Relaxed structures from a DFT study of interstitial Ru in ScAl7N8 (Cm)

They can include metastable forms and reference structures, such as a clean host or a free molecule. Learned potentials proposed many of the starting structures, and made any amorphous part.

A periodic cell (Al56N64RuSc8, atomic moments summing to 1.8 μB), relaxed in r2SCAN:
129
Lattice="-10.0372 -6.3218 -0.0035 10.0372 -6.3218 0.0035 0.0141 -6.3218 10.9645" pbc="T T T"
Sc 0.03 -12.504 0.023
N 2.614 -9.483 0.003
Sc 0.037 -6.502 0.004
Al 0.045 -3.172 0.02
N 2.015 -3.16 0.004
N -2.836 -9.501 0.055
Al -0.948 -9.526 0.51
Al -7.473 -7.892 0.919
Al 7.588 -7.94 0.927
Al -2.443 -4.722 0.924
N -0.544 -4.708 0.941
Al 2.566 -4.748 0.924
N -0.548 -1.639 0.942
Al 2.656 -11.105 0.954
Al 2.66 -7.851 0.961
N -5.561 -7.832 0.977
N 4.523 -7.764 1.026
N -5.516 -4.888 1.021
N 4.482 -4.819 0.981
Al -2.696 -11.24 1.078
Al -2.677 -7.756 1.072
N -0.864 -7.866 1.247
N -0.876 -11.161 1.258
N 1.923 -11.047 2.724
N -8.086 -7.911 2.727
N 1.924 -7.925 2.728
Al 0.037 -4.741 2.716
N 1.954 -4.74 2.732
Al 0.035 -1.596 2.719
Al 0.017 -11.079 2.842
Al -5.057 -7.887 2.784
Al 0.018 -7.904 2.838
Al 5.1 -7.882 2.76
N 7.003 -7.888 2.768
Al -4.937 -4.772 2.755
N -3.035 -4.768 2.763
Al 4.977 -4.765 2.791
N -3.183 -11.099 2.873
N -3.179 -7.877 2.867
N -5.669 -6.305 3.546
N 4.366 -6.349 3.549
N -0.595 -3.169 3.518
Al 2.499 -12.634 3.624
Al -7.483 -9.486 3.634
N -0.641 -9.492 3.593
Al 2.594 -9.487 3.633
Al 7.564 -9.489 3.639
Al 2.497 -6.341 3.625
Al -2.418 -12.66 3.695
N -0.505 -12.677 3.709
N -5.582 -9.486 3.671
Al -2.538 -9.488 3.681
N 4.521 -9.488 3.652
Al -2.417 -6.316 3.694
N -0.504 -6.303 3.71
N -2.932 -12.654 5.502
Al 0.061 -12.64 5.514
N 2.002 -12.633 5.473
N -7.961 -9.49 5.453
Al -4.958 -9.487 5.499
N -3.011 -9.484 5.527
Sc 0.015 -9.479 5.513
N 2.085 -9.488 5.458
Al 5.073 -9.488 5.502
N 7.036 -9.487 5.502
Sc -4.995 -6.309 5.459
N -2.928 -6.315 5.503
Al 0.06 -6.322 5.524
N 2.001 -6.347 5.469
Sc 5.04 -6.346 5.461
Sc 0.003 -3.164 5.471
Al -7.442 -11.08 6.342
Al -2.441 -14.211 6.428
Al 2.595 -14.227 6.351
N -0.563 -14.116 6.44
Al -2.426 -11.086 6.428
Al 7.606 -11.082 6.438
N -5.563 -10.989 6.427
Al 2.569 -11.05 6.412
N -5.564 -7.988 6.43
Al -2.427 -7.882 6.432
Al 2.568 -7.925 6.414
N -0.546 -11.16 6.481
N 4.448 -10.968 6.462
N 4.448 -8.008 6.463
N -0.548 -7.801 6.491
N -0.551 -4.843 6.464
N 2.023 -14.205 8.148
N -8.004 -11.125 8.133
N -3.093 -14.225 8.231
Al 0.07 -14.134 8.168
Al -9.939 -11.099 8.202
Al -4.893 -11.083 8.173
N -3.013 -11.069 8.227
N 1.967 -11.08 8.229
Al 5.049 -11.061 8.216
N 6.944 -11.067 8.236
Al -4.897 -7.899 8.178
N -3.012 -7.899 8.231
N 1.968 -7.899 8.232
Al 5.049 -7.917 8.216
Al 0.052 -11.067 8.251
Al 0.052 -7.88 8.258
N -0.65 -15.783 8.891
Al 2.778 -15.85 8.88
N -5.443 -9.494 8.92
N -0.599 -12.627 9.035
N 4.428 -9.489 9.033
N -0.588 -6.303 9.05
Al -2.493 -15.806 9.055
Al -7.421 -12.65 9.111
Al 2.614 -12.657 9.115
N 4.52 -12.66 9.116
N -5.513 -12.641 9.116
Al -2.478 -12.647 9.125
Al 7.563 -12.64 9.13
Al -2.428 -9.485 9.149
N -0.501 -9.477 9.145
Al 2.533 -9.49 9.117
Ru 0.856 -15.601 10.162
Sc -4.966 -15.808 10.948
N -7.903 -12.639 10.948
Sc 4.936 -15.809 10.961
Al 5.049 -12.658 10.961
N 6.966 -12.693 10.954
Al -4.981 -12.64 10.961
N -3.064 -12.617 10.953
N 2.147 -12.636 10.953
N -2.948 -9.492 10.962

A periodic cell (Al56N64RuSc8, charge -2), relaxed in r2SCAN:
129
Lattice="-10.0372 -6.3218 -0.0035 10.0372 -6.3218 0.0035 0.0141 -6.3218 10.9645" pbc="T T T"
Sc 0.01 -12.464 0.027
Al -5.013 -6.321 0.008
Al 4.99 -6.331 0.008
N -2.977 -3.179 0.007
Al 0.017 -3.195 0.032
N 1.986 -3.15 0.009
N -2.839 -9.507 0.068
Al -0.856 -9.529 0.583
Al 2.627 -11.079 0.937
Al -7.498 -7.891 0.92
Al 2.584 -7.897 0.903
Al 7.57 -7.94 0.923
Al -2.43 -4.744 0.915
N -0.543 -4.744 0.933
Al 2.553 -4.736 0.922
N -0.563 -1.636 0.944
N -5.587 -7.841 0.984
N 4.49 -7.756 1.037
N -5.531 -4.906 1.039
N 4.476 -4.793 0.994
Al -2.718 -11.222 1.078
Al -2.695 -7.777 1.076
N -0.922 -11.195 1.309
N -0.929 -7.849 1.333
N 1.914 -11.045 2.733
N -8.1 -7.908 2.735
N 1.922 -7.925 2.742
Al 0.023 -4.757 2.702
N 1.946 -4.738 2.739
Al 0.018 -1.598 2.721
Al -5.084 -7.889 2.791
Al 5.082 -7.878 2.753
N 6.992 -7.888 2.774
Al -4.941 -4.775 2.755
N -3.038 -4.772 2.769
Al 4.96 -4.757 2.8
N -3.206 -11.094 2.888
Al 0.01 -11.082 2.856
N -3.217 -7.883 2.885
Al 0.02 -7.907 2.85
N -0.596 -3.175 3.529
Al 2.49 -12.628 3.625
Al -7.508 -9.487 3.646
N -0.649 -9.499 3.618
Al 2.59 -9.481 3.631
Al 7.562 -9.492 3.644
N -5.681 -6.303 3.555
Al 2.492 -6.343 3.621
N 4.362 -6.344 3.559
Al -2.424 -12.655 3.695
N -0.51 -12.68 3.721
N -5.609 -9.485 3.681
Al -2.549 -9.486 3.686
N 4.519 -9.488 3.661
Al -2.419 -6.327 3.691
N -0.506 -6.306 3.728
N -2.941 -12.65 5.508
Al 0.061 -12.629 5.521
N 2.002 -12.624 5.474
N -7.978 -9.486 5.466
Al -4.973 -9.485 5.502
N -3.027 -9.482 5.535
Sc 0.018 -9.472 5.526
N 2.087 -9.482 5.462
Al 5.074 -9.483 5.51
N 7.038 -9.483 5.512
Sc 10.017 -9.481 5.509
Sc -5 -6.304 5.463
N -2.937 -6.316 5.506
Al 0.058 -6.326 5.529
N 2 -6.345 5.474
Sc 5.034 -6.343 5.468
Al 2.584 -14.225 6.373
N -0.561 -14.084 6.431
Al -7.458 -11.073 6.364
Al -2.435 -11.084 6.438
N -5.575 -10.989 6.426
Al 2.563 -11.044 6.418
N -5.569 -7.981 6.423
Al -2.439 -7.88 6.441
Al 2.56 -7.92 6.422
Al -2.431 -14.202 6.452
N -0.556 -11.144 6.478
Al 7.607 -11.084 6.454
N 4.442 -10.961 6.464
N 4.438 -8.005 6.469
N -0.561 -7.802 6.499
N -0.557 -4.869 6.454
N -8.017 -11.127 8.147
N -3.118 -14.218 8.242
Al 0.057 -14.163 8.201
N 2.036 -14.186 8.154
Al -9.954 -11.064 8.218
Al -4.918 -11.075 8.181
N -3.036 -11.065 8.229
N 1.953 -11.064 8.222
Al 5.043 -11.051 8.221
N 6.925 -11.062 8.242
Al -4.921 -7.897 8.181
N -3.029 -7.896 8.236
N 1.949 -7.895 8.236
Al 5.039 -7.913 8.227
Al 0.034 -11.066 8.259
Al 0.03 -7.869 8.272
N -0.678 -15.786 8.721
N -5.461 -9.488 8.902
Al 2.732 -15.852 8.961
N -0.629 -12.606 9.011
N 4.403 -9.484 9.036
Al -2.45 -15.8 9.067
Al -7.444 -12.642 9.122
N -5.538 -12.64 9.125
Al -2.483 -12.645 9.133
Al 2.608 -12.647 9.112
N 4.517 -12.647 9.111
Al 7.541 -12.63 9.139
N -0.519 -9.469 9.148
Al 2.511 -9.485 9.127
N -0.61 -6.294 9.056
Al -2.45 -9.485 9.16
Ru 0.809 -15.466 10.194
Sc -4.957 -15.802 10.945
N 2.692 -15.837 10.929
Sc 0.103 -13.007 10.919
N 2.199 -12.594 10.939
Sc 4.875 -15.81 10.963
N 6.935 -12.688 10.961
N -7.924 -12.641 10.958
N -3.093 -12.631 10.956

A periodic cell (Al56N64RuSc8, charge -1, atomic moments summing to 0.9 μB), relaxed in r2SCAN:
129
Lattice="-10.0372 -6.3218 -0.0035 10.0372 -6.3218 0.0035 0.0141 -6.3218 10.9645" pbc="T T T"
Sc 0.022 -12.475 0.028
Sc 4.885 -9.486 0.002
N -7.925 -6.311 -0.004
Al -5.004 -6.319 0.005
Al 5.023 -6.332 0.008
N -2.971 -3.169 0.007
Al 0.033 -3.175 0.029
N 2.003 -3.157 0.013
N -2.821 -9.496 0.073
Al -0.861 -9.512 0.582
Al -7.483 -7.888 0.924
Al 7.581 -7.934 0.93
Al -2.444 -4.726 0.925
N -0.546 -4.716 0.943
Al 2.557 -4.748 0.929
N -0.553 -1.631 0.945
Al 2.639 -11.078 0.953
Al 2.629 -7.881 0.957
N -5.57 -7.838 0.984
N 4.509 -7.755 1.038
N -5.523 -4.897 1.033
N 4.476 -4.806 0.989
Al -2.694 -11.22 1.081
Al -2.685 -7.766 1.08
N -0.893 -11.178 1.295
N -0.898 -7.83 1.307
N 1.921 -11.044 2.739
N -8.092 -7.909 2.736
N 1.926 -7.924 2.748
Al 0.028 -4.745 2.718
N 1.948 -4.738 2.741
Al 0.027 -1.592 2.724
Al -5.07 -7.888 2.793
Al 5.094 -7.878 2.763
N 6.999 -7.884 2.776
Al -4.939 -4.773 2.758
N -3.036 -4.768 2.771
Al 4.97 -4.76 2.798
N -3.194 -11.092 2.883
Al 0.019 -11.079 2.857
N -3.199 -7.878 2.883
Al 0.022 -7.899 2.856
N -0.596 -3.167 3.527
Al 2.495 -12.63 3.631
Al -7.496 -9.486 3.646
N -0.644 -9.491 3.609
Al 2.594 -9.484 3.642
Al 7.563 -9.488 3.646
N -5.675 -6.304 3.555
Al 2.496 -6.339 3.633
N 4.364 -6.344 3.559
Al -2.421 -12.652 3.699
N -0.507 -12.676 3.72
N -5.597 -9.485 3.68
Al -2.543 -9.484 3.689
N 4.522 -9.487 3.662
Al -2.418 -6.321 3.699
N -0.505 -6.299 3.727
N -2.938 -12.65 5.51
Al 0.061 -12.632 5.52
N 2.002 -12.628 5.48
N -7.967 -9.487 5.466
Al -4.962 -9.484 5.505
N -3.016 -9.481 5.536
Sc 0.015 -9.476 5.524
N 2.086 -9.485 5.47
Al 5.074 -9.486 5.512
N 7.037 -9.485 5.511
Sc 10.032 -9.483 5.493
Sc -4.997 -6.305 5.466
N -2.933 -6.314 5.511
Al 0.06 -6.323 5.532
N 2.002 -6.345 5.48
Sc 5.037 -6.344 5.47
Al -2.438 -14.206 6.443
Al 2.593 -14.225 6.369
N -0.564 -14.098 6.431
Al -7.447 -11.075 6.362
Al -2.431 -11.084 6.438
N -5.566 -10.988 6.43
Al 2.566 -11.048 6.424
N -5.564 -7.983 6.43
Al -2.433 -7.879 6.442
Al 2.567 -7.922 6.425
N -0.551 -11.152 6.487
Al 7.607 -11.081 6.452
N 4.445 -10.964 6.472
N 4.445 -8.008 6.473
N -0.553 -7.802 6.5
N -0.554 -4.855 6.457
N -8.004 -11.125 8.148
N -3.101 -14.223 8.242
Al 0.072 -14.153 8.168
N 2.032 -14.192 8.156
Al -9.94 -11.074 8.202
Al -4.904 -11.077 8.181
N -3.021 -11.068 8.234
N 1.961 -11.073 8.236
Al 5.048 -11.057 8.227
N 6.936 -11.063 8.246
Al -4.908 -7.898 8.184
N -3.019 -7.894 8.24
N 1.96 -7.897 8.241
Al 5.048 -7.915 8.228
Al 0.044 -11.067 8.262
Al 0.044 -7.872 8.27
N -0.658 -15.785 8.796
Al 2.751 -15.849 8.948
N -5.451 -9.491 8.914
N -0.608 -12.626 9.027
N 4.418 -9.486 9.042
Al -2.461 -15.804 9.075
Al 2.608 -12.654 9.125
N 4.516 -12.655 9.123
Al -7.431 -12.645 9.124
N -5.523 -12.64 9.124
Al -2.48 -12.648 9.132
Al 7.558 -12.631 9.139
Al 2.524 -9.486 9.13
N -0.594 -6.293 9.052
Al -2.44 -9.483 9.159
N -0.511 -9.473 9.152
Ru 0.814 -15.535 10.176
Sc -4.95 -15.806 10.952
N 2.662 -15.812 10.951
Sc 0.052 -12.878 10.961
N 6.957 -12.683 10.963
N -3.075 -12.621 10.959
N 2.152 -12.631 10.961

A periodic cell (Al56N64RuSc8, charge +1, atomic moments summing to 0.9 μB), relaxed in r2SCAN:
129
Lattice="-10.0372 -6.3218 -0.0035 10.0372 -6.3218 0.0035 0.0141 -6.3218 10.9645" pbc="T T T"
N 1.972 -9.467 0.031
Sc 5.01 -9.481 0.005
Al -5.002 -6.313 0.029
N -3.048 -6.316 0.02
N 2.058 -6.314 0.005
Al 5.042 -6.325 0.025
N 6.999 -6.337 0.006
N -2.953 -3.157 -0.001
Al 0.031 -3.16 0.029
N 1.977 -3.154 0.023
Al -2.466 -11.065 0.922
Al 2.537 -11.073 0.943
N -0.631 -8.016 0.907
Al -7.5 -7.877 0.944
Al -2.507 -7.927 0.902
Al 2.548 -7.871 0.946
Al 7.581 -7.92 0.945
Al -2.469 -4.719 0.931
Al 2.553 -4.744 0.937
N -0.58 -10.995 0.954
N -5.618 -7.798 0.987
N 4.422 -7.813 0.987
N -5.619 -4.83 0.991
N 4.429 -4.831 0.971
N -0.586 -4.645 0.994
N -0.575 -1.677 0.994
Al -0.069 -8.002 2.622
Al -4.955 -11.076 2.709
N -3.074 -11.094 2.721
Al 0.017 -11.096 2.715
Al -5.014 -7.885 2.737
N -3.106 -7.905 2.726
Al 5.082 -7.895 2.729
N 6.976 -7.913 2.746
Al -5.008 -4.749 2.74
N -3.098 -4.745 2.741
Al 0.057 -4.711 2.741
N 1.93 -11.051 2.762
N -8.092 -7.909 2.764
N 1.917 -7.885 2.78
N 1.959 -4.707 2.757
Al 0.03 -1.605 2.755
N -0.691 -9.548 3.465
Al -2.502 -6.331 3.538
N 4.496 -6.319 3.477
Al -2.552 -9.512 3.594
Al 7.54 -9.485 3.642
N -5.628 -6.317 3.569
N -0.578 -6.324 3.6
Al 2.659 -6.23 3.625
N -0.615 -3.175 3.563
Al -2.474 -12.657 3.661
N -0.54 -12.659 3.669
Al 2.508 -12.64 3.657
Al -7.435 -9.468 3.662
N -5.516 -9.486 3.655
Al 2.584 -9.501 3.653
N 4.482 -9.477 3.662
Ru 0.886 -7.613 4.746
N -3.018 -12.663 5.468
Al 0.013 -12.688 5.516
N 1.973 -12.621 5.503
Sc -0.178 -9.645 5.457
Sc -9.987 -9.487 5.482
N -7.916 -9.455 5.492
Al -4.96 -9.465 5.5
N -2.992 -9.512 5.477
Al 5.054 -9.479 5.502
N 6.973 -9.465 5.478
N 2.022 -9.422 5.493
Sc -4.94 -6.293 5.477
N -2.774 -6.306 5.48
N 2.541 -6.261 5.532
Sc 4.881 -6.314 5.493
Al -0.798 -6.22 5.551
Al -2.495 -14.197 6.42
Al 2.581 -14.203 6.43
Al -2.533 -11.142 6.445
Al 2.529 -11.028 6.432
N -5.552 -7.947 6.45
N -0.599 -14.169 6.464
N -0.643 -11.261 6.522
Al -7.383 -10.993 6.462
N 4.426 -10.976 6.458
N -5.498 -10.896 6.514
Al 7.487 -10.934 6.507
Al -2.508 -7.984 6.466
N 4.529 -8.047 6.522
N -0.596 -7.852 6.465
Al 2.684 -7.891 6.516
N -0.684 -4.73 6.536
Al 0.028 -14.214 8.223
N 1.946 -14.201 8.233
Al -9.989 -11.077 8.235
N -8.087 -11.059 8.239
Al 0.027 -11.097 8.245
N 1.937 -11.068 8.241
Al 5.007 -11.038 8.247
Al -4.996 -7.915 8.238
N -3.083 -7.927 8.244
Al 0.064 -7.885 8.222
Al -4.946 -14.247 8.263
N -3.05 -14.242 8.256
Al -4.955 -11.028 8.263
N -3.06 -11.049 8.271
N 6.91 -11.041 8.273
N 1.956 -7.873 8.258
N -0.614 -12.659 9.046
N -5.646 -9.467 9.041
N 4.379 -9.478 9.04
N -0.629 -6.327 8.994
N -0.515 -15.814 9.139
Al 2.512 -15.788 9.134
Al -7.439 -12.625 9.142
N -5.527 -12.636 9.147
Al -2.494 -12.647 9.135
Al 2.577 -12.64 9.142
N 4.491 -12.644 9.145
Al 7.525 -12.645 9.121
N -0.505 -9.479 9.14
Al 2.503 -9.475 9.137
Al -2.429 -15.803 9.153
Al -2.42 -9.488 9.153
Sc 0.005 -6.343 10.935
N -2.961 -15.821 10.957
Al 0.041 -15.827 10.961
N -7.965 -12.634 10.959
Sc 0.007 -12.638 10.962
Sc 5.006 -9.478 10.963

A periodic cell (Al56N64RuSc8, charge +3, atomic moments summing to 0.9 μB), relaxed in r2SCAN:
129
Lattice="-10.0372 -6.3218 -0.0035 10.0372 -6.3218 0.0035 0.0141 -6.3218 10.9645" pbc="T T T"
N -2.929 -9.483 -0.002
Al 0.046 -9.483 0.013
N 2.004 -9.483 0.014
N -7.984 -6.335 0.002
Sc -0.009 -6.306 0.005
N 2.053 -6.309 0.006
N 1.978 -3.161 0.028
Sc -0.009 -0.017 0.005
N -2.948 -3.161 0.09
Al 7.401 -7.703 0.835
Al -2.637 -4.941 0.831
Al 2.536 -11.083 0.931
Al -7.459 -7.891 0.943
Al 2.537 -7.883 0.931
Al 2.578 -4.753 0.946
Al -2.444 -11.006 0.952
N -0.552 -10.98 0.99
Al -2.444 -7.96 0.952
N -0.552 -7.986 0.989
N -5.597 -7.828 0.996
N 4.438 -7.786 0.955
N -5.599 -4.858 0.951
N 4.44 -4.816 0.999
N -0.654 -4.624 1.039
N -0.654 -1.698 1.039
Ru -1.758 -3.161 2.012
N 6.932 -7.867 2.744
Al 4.974 -7.796 2.7
Al -5.063 -4.848 2.697
N -3.105 -4.777 2.741
Al 0.146 -14.132 2.798
Al -4.971 -11.06 2.752
N -3.059 -11.076 2.756
Al 0.067 -11.023 2.754
N 1.996 -11.04 2.766
N -8.045 -7.898 2.752
Al -4.971 -7.906 2.752
N -3.059 -7.89 2.757
Al 0.067 -7.943 2.755
N 1.996 -7.926 2.766
Al 0.146 -4.833 2.797
N 1.992 -4.747 2.755
N -0.446 -3.161 3.465
N -0.602 -9.483 3.555
N -5.627 -6.348 3.56
N 4.41 -6.296 3.564
Al -2.412 -12.608 3.686
N -0.502 -12.617 3.675
Al 2.535 -12.638 3.669
Al -7.434 -9.483 3.668
N -5.525 -9.483 3.669
Al -2.49 -9.483 3.657
Al 2.611 -9.483 3.672
N 4.668 -9.483 3.682
Al -2.411 -6.358 3.686
N -0.501 -6.348 3.674
Al 2.535 -6.327 3.67
Al 6.689 -9.483 3.813
N 1.984 -12.65 5.503
Sc 5.022 -12.654 5.506
Sc -5.015 -12.632 5.503
N -2.943 -12.643 5.487
Al 0.039 -12.643 5.537
N -7.986 -9.483 5.475
Al -4.971 -9.483 5.516
N -3.019 -9.483 5.505
Sc 0.025 -9.482 5.492
N 2.124 -9.482 5.482
Sc 10.021 -9.483 5.47
N -2.943 -6.323 5.487
Al 0.039 -6.322 5.537
N 1.983 -6.315 5.503
N 6.898 -9.483 5.608
Al 4.925 -9.482 5.691
Al -2.473 -14.202 6.447
Al 2.554 -14.246 6.432
Al -2.459 -11.069 6.437
Al 7.564 -11.084 6.45
Al -7.484 -11.041 6.428
Al -2.459 -7.897 6.437
N -0.592 -14.144 6.468
N -0.575 -11.151 6.481
Al 2.528 -11.072 6.453
N -5.599 -10.963 6.471
N 4.397 -11.013 6.518
N -5.598 -8.002 6.47
N 4.396 -7.952 6.518
Al 2.528 -7.892 6.453
N -0.575 -7.814 6.481
N -0.592 -4.821 6.468
N -3.087 -14.247 8.235
Al 0.036 -14.215 8.232
N 1.938 -14.21 8.238
Al -10.002 -11.072 8.228
N -8.099 -11.078 8.234
Al 0.029 -11.089 8.236
Al -4.993 -11.047 8.228
N 6.95 -11.041 8.238
Al -4.993 -7.918 8.228
Al 0.029 -7.876 8.237
Al -4.992 -14.234 8.254
N 1.924 -11.073 8.255
Al 5.045 -11.053 8.257
N -3.076 -11.048 8.261
N -3.076 -7.918 8.261
N 1.923 -7.893 8.256
N -0.624 -12.651 9.047
N -5.64 -9.483 9.023
N 4.396 -9.482 9.042
N -0.625 -6.315 9.047
Al -2.428 -15.805 9.135
N -0.514 -15.805 9.146
Al 2.507 -15.805 9.109
Al -2.507 -12.673 9.085
Al -7.47 -12.642 9.128
N -5.558 -12.641 9.136
Al 2.567 -12.646 9.131
N 4.479 -12.646 9.14
Al 7.53 -12.615 9.088
Al -2.429 -9.483 9.136
Al 2.519 -9.483 9.12
N -0.529 -9.483 9.16
Sc 4.975 -15.805 10.947
N -3.077 -12.762 10.918
N 6.96 -12.526 10.922
Al 0.103 -9.483 10.931
Sc -4.982 -15.805 10.959
Al -5.032 -12.694 10.951
Al 5.006 -12.593 10.955

A periodic cell (Al28N32RuSc4, charge +4, atomic moments summing to 1.7 μB), relaxed in r2SCAN:
65
Lattice="-5.0116 6.3218 5.4805 5.0116 6.3218 -5.4805 -5.0257 6.3218 -5.484" pbc="T T T"
Al 0.048 11.048 -8.161
N -0.662 9.486 -7.423
Al -2.528 9.445 -7.321
Al 2.525 9.424 -7.273
N -0.514 12.64 -7.285
Al -2.392 12.637 -7.222
N -3.018 9.496 -5.471
Sc -0.022 9.48 -5.486
N 2.044 9.476 -5.47
N -2.98 12.64 -5.466
N -3.021 15.781 -5.472
Al -4.957 9.485 -5.426
Al -4.959 15.794 -5.426
N 2.16 6.317 -5.346
N -5.493 7.984 -4.464
Al -2.579 7.958 -4.479
Al 2.711 8.048 -4.534
N -5.618 10.957 -4.518
Al -2.476 11.096 -4.519
N -0.597 11.145 -4.498
Al -2.475 14.184 -4.519
N -5.617 14.322 -4.517
N -5.489 17.296 -4.463
N -0.608 7.775 -4.437
Ru 0.833 6.316 -3.906
N 1.885 4.793 -2.768
N 1.882 7.841 -2.765
Al -5.015 11.034 -2.761
Al -5.015 14.244 -2.76
N -3.047 4.708 -2.68
Al -4.965 7.91 -2.683
N -3.051 7.929 -2.681
N -3.114 11.06 -2.707
Al -0.01 11.103 -2.743
N -3.115 14.217 -2.706
Al -0.12 4.552 -2.597
Al -0.109 8.084 -2.596
N -0.543 6.318 -2.039
Al -7.572 12.64 -2.012
N -5.674 9.471 -1.941
N -5.657 12.639 -1.94
Al -2.528 12.638 -1.853
N -0.644 12.64 -1.909
Al -2.515 6.32 -1.839
Al -7.538 9.513 -1.839
Al -2.486 9.532 -1.791
N -0.574 3.05 -1.743
N -0.573 9.585 -1.744
Al -5.891 12.639 -0.146
Al -4.968 6.317 0.041
N -3 6.318 0.001
Sc -0.013 6.317 0.01
Sc -5.031 9.476 -0.005
N -2.965 9.48 0.012
Sc -9.981 12.64 -0.018
N -7.821 12.638 -0.03
Al -2.472 4.725 0.919
Al -2.471 7.91 0.92
Al -2.297 10.909 0.946
N -5.609 7.811 0.982
Al -7.592 10.995 1
N -5.621 11.181 1.042
N -3.127 4.721 2.719
Al -5.021 7.855 2.736
N -3.126 7.914 2.718

A periodic cell (Al56N64RuSc8, atomic moments summing to 1.8 μB), relaxed in r2SCAN:
129
Lattice="-10.0372 -6.3218 -0.0035 10.0372 -6.3218 0.0035 0.0141 -6.3218 10.9645" pbc="T T T"
Sc -5.036 -9.473 0.029
Al 0.013 -9.488 0.011
N 1.977 -9.485 0.005
Al -4.997 -6.322 0.019
N -3.056 -6.313 0.021
Al 5.037 -6.321 0.028
N 6.978 -6.332 0.015
N -2.982 -3.161 0
Al 0.006 -3.158 0.035
N 1.957 -3.156 0.032
Al -2.496 -11.055 0.925
Al 2.54 -11.098 0.91
N -0.621 -8.001 0.949
Al -7.486 -7.884 0.942
Al -2.497 -7.918 0.923
Al 2.537 -7.871 0.905
Al 7.548 -7.919 0.944
Al 2.552 -4.75 0.939
Al -2.486 -4.726 0.94
N -0.619 -10.976 0.955
N -5.608 -7.792 1.003
N 4.413 -7.801 0.965
N -5.617 -4.84 0.971
N 4.431 -4.839 0.995
N -0.604 -4.655 0.97
N -0.606 -1.659 0.972
N -3.09 -11.093 2.746
Al -0.036 -11.081 2.709
N 1.858 -11.103 2.692
Al -9.973 -7.908 2.712
N -8.076 -7.893 2.745
N -3.086 -7.889 2.739
Al -0.033 -7.899 2.699
N 1.856 -7.862 2.683
Al 5.015 -7.891 2.724
Al -5.009 -4.738 2.741
Al 0.071 -4.73 2.709
N 1.966 -4.735 2.742
Al -5.001 -7.861 2.77
N 6.928 -7.916 2.757
Al 5.034 -4.763 2.762
N -3.092 -4.742 2.753
Al 2.372 -9.479 3.422
N -0.519 -3.161 3.445
N -0.631 -9.486 3.508
N 4.253 -9.466 3.47
N -0.552 -12.659 3.647
Al 2.518 -12.636 3.644
Al -2.532 -9.49 3.622
Al 7.638 -9.488 3.582
N -5.633 -6.285 3.59
Al -2.429 -6.326 3.631
N -0.52 -6.313 3.626
Al 2.505 -6.322 3.623
N 4.39 -6.341 3.563
Al -2.463 -12.668 3.653
Al -7.473 -9.476 3.656
N -5.545 -9.477 3.653
Al 4.013 -9.483 5.316
Sc -0.005 -9.504 5.438
N 2.11 -9.481 5.405
N 7.736 -9.469 5.442
N -2.93 -12.646 5.486
Al 0.028 -12.639 5.485
N 1.942 -12.648 5.472
Sc 5.13 -12.474 5.512
N -7.983 -9.472 5.47
Al -5 -9.461 5.499
N -3.026 -9.511 5.481
Sc 9.933 -9.475 5.471
N -2.823 -6.423 5.454
Al 0.048 -6.357 5.469
Sc 5.019 -6.393 5.505
N 1.973 -6.315 5.465
Ru 5.992 -9.748 6.255
Al 2.563 -14.233 6.398
Al 7.777 -11.254 6.432
Al -2.471 -11.079 6.42
Al -7.501 -11.032 6.401
N -5.597 -10.987 6.437
Al -2.441 -7.951 6.416
N -5.571 -7.92 6.422
Al -2.328 -14.14 6.465
N -0.474 -14.065 6.515
N -0.569 -11.142 6.466
Al 2.385 -11.145 6.497
N 4.257 -8.001 6.515
N -0.534 -7.858 6.461
Al 2.405 -7.824 6.492
N -0.426 -4.915 6.5
N 4.204 -10.968 6.577
N 1.979 -14.203 8.242
Al -9.951 -11.094 8.249
N -8.056 -11.087 8.243
Al -4.991 -11.053 8.204
N 6.95 -11.062 8.244
N -3.077 -11.048 8.231
Al 5.048 -7.956 8.228
Al -4.99 -7.912 8.194
N -3.074 -7.925 8.223
N -3.059 -14.211 8.264
Al 0.078 -14.195 8.251
Al -0.026 -11.079 8.257
N 1.865 -11.077 8.292
Al 4.985 -11.039 8.294
Al -0.016 -7.891 8.252
N 1.877 -7.885 8.282
N -0.64 -12.649 9.042
N -5.63 -9.48 9
N -0.65 -6.317 9.025
Al -2.429 -15.803 9.13
N -0.506 -15.81 9.129
Al 2.529 -15.806 9.111
N -5.53 -12.657 9.13
Al 7.509 -12.658 9.132
Al -7.439 -12.65 9.14
Al -2.518 -12.63 9.143
Al 2.579 -12.644 9.149
Al -2.464 -9.485 9.145
N 4.35 -9.473 9.087
N 4.492 -12.651 9.154
N -0.555 -9.481 9.158
Al 2.473 -9.478 9.15
N -2.958 -15.809 10.948
Sc 5.002 -15.804 10.95
N -7.966 -12.656 10.944
Sc -0.003 -6.326 10.946
Sc -0.004 -12.64 10.958
N 2.067 -12.629 10.953
